Relaxed crystal structures

K3BaTa4O12 (Im-3m), relaxed in r2SCAN:
{"group": "Im-3m", "cell": {"a": 8.035}, "sites": [["Ba", "2a", 0, 0, 0], ["K", "6b", 0, 0.5, 0.5], ["Ta", "8c", 0.25, 0.25, 0.25], ["O", "24h", 0, 0.2484, 0.2484]]}

Ba2Ta6Nb9O32 (R-3), relaxed in r2SCAN:
{"group": "R-3", "cell": {"a": 7.798, "c": 35.662}, "sites": [["Ba", "6c", 0, 0, 0.3605], ["Nb", "3a", 0, 0, 0], ["Nb", "6c", 0, 0, 0.1391], ["Nb", "18f", 0.0227, 0.2159, 0.5327], ["Ta", "18f", 0.069, 0.4744, 0.4008], ["O", "6c", 0, 0, 0.2379], ["O", "18f", 0.0118, 0.2161, 0.0316], ["O", "18f", 0.0295, 0.2341, 0.4312], ["O", "18f", 0.0581, 0.2338, 0.293], ["O", "18f", 0.0622, 0.2375, 0.8961], ["O", "18f", 0.0731, 0.2393, 0.1668]]}

BaTa3Nb5O14 (Pmc21), relaxed in r2SCAN:
{"group": "Pmc2_1", "cell": {"a": 5.946, "b": 9.361, "c": 10.295}, "sites": [["Ba", "2a", 0, 0.7496, 0.4993], ["Ta", "2a", 0, 0.8686, 0.8353], ["Nb", "2a", 0, 0.6311, 0.165], ["Nb", "4c", 0.2306, 0.8735, 0.0764], ["Nb", "4c", 0.2308, 0.6259, 0.9243], ["Ta", "2b", 0.5, 0.869, 0.3367], ["Ta", "2b", 0.5, 0.6319, 0.6629], ["O", "2b", 0.5, 0.7504, 0.0001], ["O", "2b", 0.5, 0.7518, 0.5001], ["O", "4c", 0.2497, 0.7568, 0.2536], ["O", "4c", 0.2474, 0.7448, 0.7463], ["O", "4c", 0.2494, 0.9936, 0.4105], ["O", "4c", 0.2528, 0.5081, 0.5876], ["O", "2b", 0.5, 0.9816, 0.1797], ["O", "2b", 0.5, 0.5198, 0.8198], ["O", "2a", 0, 0.0085, 0.1577], ["O", "2a", 0, 0.4922, 0.8449]]}

BaTa2Nb5O9 (P4/mmm), relaxed in PBEsol:
{"group": "P4/mmm", "cell": {"a": 4.165, "c": 12.368}, "sites": [["Ba", "1a", 0, 0, 0], ["O", "1c", 0.5, 0.5, 0], ["Ta", "2h", 0.5, 0.5, 0.1675], ["O", "4i", 0, 0.5, 0.1578], ["Nb", "4i", 0, 0.5, 0.3291], ["O", "2g", 0, 0, 0.3351], ["Nb", "1d", 0.5, 0.5, 0.5], ["O", "2e", 0, 0.5, 0.5]]}

BaTiTa3Nb4O14 (Pmc21), relaxed in r2SCAN:
{"group": "Pmc2_1", "cell": {"a": 5.886, "b": 9.366, "c": 10.282}, "sites": [["Ba", "2a", 0, 0.7482, 0.499], ["Ta", "2a", 0, 0.869, 0.8351], ["Ti", "2a", 0, 0.6262, 0.1716], ["Nb", "4c", 0.2289, 0.8737, 0.0769], ["Nb", "4c", 0.2293, 0.6252, 0.924], ["Ta", "2b", 0.5, 0.8649, 0.3361], ["Ta", "2b", 0.5, 0.6266, 0.6622], ["O", "2b", 0.5, 0.7468, 0.0037], ["O", "2b", 0.5, 0.7493, 0.4996], ["O", "4c", 0.2476, 0.7555, 0.2527], ["O", "4c", 0.248, 0.744, 0.7466], ["O", "4c", 0.2501, 0.9931, 0.4115], ["O", "4c", 0.2512, 0.5058, 0.5892], ["O", "2b", 0.5, 0.9809, 0.1792], ["O", "2b", 0.5, 0.5172, 0.8215], ["O", "2a", 0, 0.0102, 0.1577], ["O", "2a", 0, 0.4913, 0.8414]]}

Ba2Ta5Nb10O32 (R3), relaxed in r2SCAN:
{"group": "R3", "cell": {"a": 7.811, "c": 35.749}, "sites": [["Ba", "3a", 0, 0, 0.3603], ["Ba", "3a", 0, 0, 0.6386], ["Nb", "3a", 0, 0, -0.0001], ["Ta", "3a", 0, 0, 0.1381], ["Ta", "3a", 0, 0, 0.8616], ["Nb", "9b", 0.02, 0.2146, 0.5327], ["Nb", "9b", 0.9797, 0.7852, 0.4675], ["Ta", "9b", 0.0696, 0.4729, 0.4008], ["Nb", "9b", 0.9308, 0.5241, 0.5993], ["O", "3a", 0, 0, 0.2379], ["O", "3a", 0, 0, 0.7623], ["O", "9b", 0.0125, 0.2202, 0.0323], ["O", "9b", 0.9909, 0.7838, 0.9679], ["O", "9b", 0.0278, 0.232, 0.4319], ["O", "9b", 0.9724, 0.7694, 0.568], ["O", "9b", 0.0594, 0.2359, 0.2927], ["O", "9b", 0.9419, 0.765, 0.7077], ["O", "9b", 0.063, 0.2349, 0.8953], ["O", "9b", 0.9362, 0.7639, 0.1045], ["O", "9b", 0.0762, 0.2386, 0.1663], ["O", "9b", 0.9237, 0.7609, 0.8335]]}

Ba2Ta3Nb12O32 (R3), relaxed in r2SCAN:
{"group": "R3", "cell": {"a": 7.797, "c": 35.661}, "sites": [["Ba", "3a", 0, 0, 0.3603], ["Ba", "3a", 0, 0, 0.6387], ["Nb", "3a", 0, 0, -0.0001], ["Nb", "3a", 0, 0, 0.1391], ["Nb", "3a", 0, 0, 0.8607], ["Nb", "9b", 0.0232, 0.2164, 0.533], ["Nb", "9b", 0.977, 0.7836, 0.4674], ["Ta", "9b", 0.069, 0.4746, 0.4008], ["Nb", "9b", 0.9312, 0.5223, 0.5994], ["O", "3a", 0, 0, 0.238], ["O", "3a", 0, 0, 0.7621], ["O", "9b", 0.013, 0.2175, 0.0319], ["O", "9b", 0.9879, 0.7845, 0.9684], ["O", "9b", 0.0299, 0.2341, 0.4315], ["O", "9b", 0.9695, 0.7664, 0.5686], ["O", "9b", 0.0583, 0.2342, 0.2935], ["O", "9b", 0.9419, 0.7658, 0.7071], ["O", "9b", 0.0621, 0.2358, 0.896], ["O", "9b", 0.9375, 0.7628, 0.104], ["O", "9b", 0.0716, 0.239, 0.1668], ["O", "9b", 0.9284, 0.7604, 0.8331]]}

Ba2Ta5Nb10O32 (P1), relaxed in r2SCAN:
{"group": "P1", "cell": {"a": 7.799, "b": 7.798, "c": 12.719, "alpha": 107.89, "beta": 107.94, "gamma": 59.96}, "sites": [["Ba", "1a", 0.36, 0.3619, 0.0822], ["Ba", "1a", 0.6392, 0.64, 0.9189], ["Nb", "1a", 0.0054, 0, 0.0001], ["Nb", "1a", 0.1385, 0.1395, 0.4176], ["Nb", "1a", 0.8608, 0.8607, 0.5827], ["Nb", "1a", 0.726, 0.3166, 0.5982], ["Nb", "1a", 0.5553, 0.7261, 0.598], ["Nb", "1a", 0.3165, 0.5554, 0.598], ["Nb", "1a", 0.2732, 0.684, 0.4017], ["Nb", "1a", 0.4443, 0.274, 0.4017], ["Nb", "1a", 0.6828, 0.4443, 0.4018], ["Nb", "1a", 0.8071, 0.9279, 0.2006], ["Ta", "1a", 0.4719, 0.8069, 0.2034], ["Ta", "1a", 0.9245, 0.4716, 0.2032], ["Ta", "1a", 0.1946, 0.0746, 0.7965], ["Ta", "1a", 0.5321, 0.1935, 0.7983], ["Ta", "1a", 0.0735, 0.5311, 0.7979], ["O", "1a", 0.2381, 0.2376, 0.7138], ["O", "1a", 0.7612, 0.7596, 0.2864], ["O", "1a", 0.2367, 0.8149, 0.0948], ["O", "1a", 0.0436, 0.2363, 0.0951], ["O", "1a", 0.817, 0.0433, 0.0945], ["O", "1a", 0.7657, 0.1848, 0.9048], ["O", "1a", 0.9572, 0.7648, 0.9049], ["O", "1a", 0.1871, 0.9566, 0.9051], ["O", "1a", 0.6344, 0.198, 0.2943], ["O", "1a", 0.4598, 0.6362, 0.2939], ["O", "1a", 0.1959, 0.4617, 0.2939], ["O", "1a", 0.3642, 0.8029, 0.706], ["O", "1a", 0.5392, 0.3642, 0.706], ["O", "1a", 0.803, 0.5391, 0.7061], ["O", "1a", 0.4701, 0.0588, 0.879], ["O", "1a", 0.3519, 0.4684, 0.8788], ["O", "1a", 0.0598, 0.3516, 0.879], ["O", "1a", 0.5302, 0.9416, 0.1212], ["O", "1a", 0.6478, 0.5308, 0.1206], ["O", "1a", 0.9391, 0.6485, 0.1204], ["O", "1a", 0.0716, 0.6584, 0.6882], ["O", "1a", 0.9586, 0.071, 0.6885], ["O", "1a", 0.6588, 0.9584, 0.6881], ["O", "1a", 0.928, 0.3409, 0.3116], ["O", "1a", 0.041, 0.9299, 0.3119], ["O", "1a", 0.3406, 0.0417, 0.312], ["O", "1a", 0.3332, 0.9277, 0.5007], ["O", "1a", 0.2388, 0.334, 0.5003], ["O", "1a", 0.9276, 0.2398, 0.5009], ["O", "1a", 0.6665, 0.0725, 0.4995], ["O", "1a", 0.7604, 0.6666, 0.4996], ["O", "1a", 0.072, 0.7608, 0.4995]]}

Ba2Ta5Nb9WO32 (P1), relaxed in r2SCAN:
{"group": "P1", "cell": {"a": 7.798, "b": 7.796, "c": 12.737, "alpha": 107.87, "beta": 108.05, "gamma": 59.93}, "sites": [["Ba", "1a", 0.3602, 0.3582, 0.0827], ["Ba", "1a", 0.6391, 0.6398, 0.92], ["Nb", "1a", -0.0076, 0.005, 0.003], ["Nb", "1a", 0.1366, 0.1363, 0.4147], ["Nb", "1a", 0.8619, 0.8615, 0.5843], ["Nb", "1a", 0.7279, 0.3163, 0.5984], ["Nb", "1a", 0.5549, 0.7275, 0.5984], ["Nb", "1a", 0.3163, 0.554, 0.5972], ["Nb", "1a", 0.2711, 0.6859, 0.4016], ["Nb", "1a", 0.4445, 0.2742, 0.4017], ["Nb", "1a", 0.6835, 0.4451, 0.4018], ["W", "1a", 0.802, 0.9248, 0.204], ["Ta", "1a", 0.4682, 0.8057, 0.2028], ["Ta", "1a", 0.9262, 0.4696, 0.2021], ["Ta", "1a", 0.1959, 0.0706, 0.8003], ["Ta", "1a", 0.5282, 0.1944, 0.7969], ["Ta", "1a", 0.0744, 0.5309, 0.7984], ["O", "1a", 0.2411, 0.2376, 0.7139], ["O", "1a", 0.7609, 0.7606, 0.2873], ["O", "1a", 0.2406, 0.8117, 0.0941], ["O", "1a", 0.0482, 0.2409, 0.0957], ["O", "1a", 0.8334, 0.035, 0.0996], ["O", "1a", 0.7616, 0.1891, 0.9049], ["O", "1a", 0.9553, 0.7635, 0.9021], ["O", "1a", 0.1921, 0.9528, 0.9047], ["O", "1a", 0.6356, 0.1998, 0.2959], ["O", "1a", 0.4595, 0.6367, 0.2949], ["O", "1a", 0.1977, 0.4632, 0.2947], ["O", "1a", 0.3652, 0.8013, 0.7043], ["O", "1a", 0.5398, 0.3643, 0.7044], ["O", "1a", 0.8021, 0.5389, 0.7045], ["O", "1a", 0.4718, 0.0572, 0.8788], ["O", "1a", 0.3525, 0.4696, 0.8784], ["O", "1a", 0.0602, 0.3508, 0.878], ["O", "1a", 0.5318, 0.9436, 0.123], ["O", "1a", 0.6487, 0.5305, 0.1214], ["O", "1a", 0.9378, 0.6517, 0.1217], ["O", "1a", 0.0709, 0.6572, 0.6864], ["O", "1a", 0.9596, 0.0694, 0.6879], ["O", "1a", 0.6604, 0.9587, 0.6876], ["O", "1a", 0.9283, 0.3429, 0.3125], ["O", "1a", 0.0381, 0.936, 0.3109], ["O", "1a", 0.3408, 0.0427, 0.3119], ["O", "1a", 0.3358, 0.9271, 0.4997], ["O", "1a", 0.2392, 0.3339, 0.4983], ["O", "1a", 0.9279, 0.2397, 0.5007], ["O", "1a", 0.6671, 0.0724, 0.4998], ["O", "1a", 0.7613, 0.667, 0.5003], ["O", "1a", 0.072, 0.7629, 0.4999]]}

Ba2Ta5Nb10O32 (P-1), relaxed in r2SCAN:
{"group": "P-1", "cell": {"a": 7.799, "b": 7.798, "c": 12.716, "alpha": 107.9, "beta": 107.98, "gamma": 59.93}, "sites": [["Ba", "2i", 0.3616, 0.3604, 0.0822], ["Ta", "1a", 0, 0, 0], ["Nb", "2i", 0.1388, 0.1397, 0.4178], ["Nb", "2i", 0.7266, 0.316, 0.5984], ["Nb", "2i", 0.5555, 0.7261, 0.5983], ["Nb", "2i", 0.3169, 0.5557, 0.5981], ["Nb", "2i", 0.8071, 0.9262, 0.2017], ["Ta", "2i", 0.4701, 0.8072, 0.2026], ["Ta", "2i", 0.9249, 0.4705, 0.2027], ["O", "2i", 0.2388, 0.2397, 0.714], ["O", "2i", 0.2345, 0.8159, 0.095], ["O", "2i", 0.0426, 0.2352, 0.095], ["O", "2i", 0.8148, 0.0434, 0.094], ["O", "2i", 0.6345, 0.1978, 0.2941], ["O", "2i", 0.46, 0.636, 0.2937], ["O", "2i", 0.1959, 0.4616, 0.2936], ["O", "2i", 0.4708, 0.0583, 0.8791], ["O", "2i", 0.3526, 0.4687, 0.8794], ["O", "2i", 0.061, 0.3518, 0.8797], ["O", "2i", 0.0721, 0.6585, 0.6884], ["O", "2i", 0.9595, 0.0697, 0.6884], ["O", "2i", 0.659, 0.9585, 0.6879], ["O", "2i", 0.3337, 0.9275, 0.5008], ["O", "2i", 0.2388, 0.3344, 0.5003], ["O", "2i", 0.928, 0.2392, 0.5011]]}

Ba2Ta8Nb7O32 (R3), relaxed in r2SCAN:
{"group": "R3", "cell": {"a": 7.806, "c": 35.612}, "sites": [["Ba", "3a", 0, 0, 0.3604], ["Ba", "3a", 0, 0, 0.6392], ["Ta", "3a", 0, 0, -0.0002], ["Ta", "3a", 0, 0, 0.1387], ["Nb", "3a", 0, 0, 0.8608], ["Nb", "9b", 0.0223, 0.2151, 0.5326], ["Nb", "9b", 0.9785, 0.7855, 0.4674], ["Ta", "9b", 0.0695, 0.4734, 0.4009], ["Ta", "9b", 0.9308, 0.5252, 0.599], ["O", "3a", 0, 0, 0.2378], ["O", "3a", 0, 0, 0.7622], ["O", "9b", 0.0102, 0.2146, 0.0316], ["O", "9b", 0.9892, 0.7851, 0.9685], ["O", "9b", 0.0285, 0.2339, 0.431], ["O", "9b", 0.971, 0.7661, 0.5689], ["O", "9b", 0.0581, 0.2334, 0.293], ["O", "9b", 0.9417, 0.7664, 0.7071], ["O", "9b", 0.0624, 0.2384, 0.8961], ["O", "9b", 0.9378, 0.7642, 0.104], ["O", "9b", 0.0746, 0.2382, 0.1665], ["O", "9b", 0.9245, 0.7601, 0.8331]]}
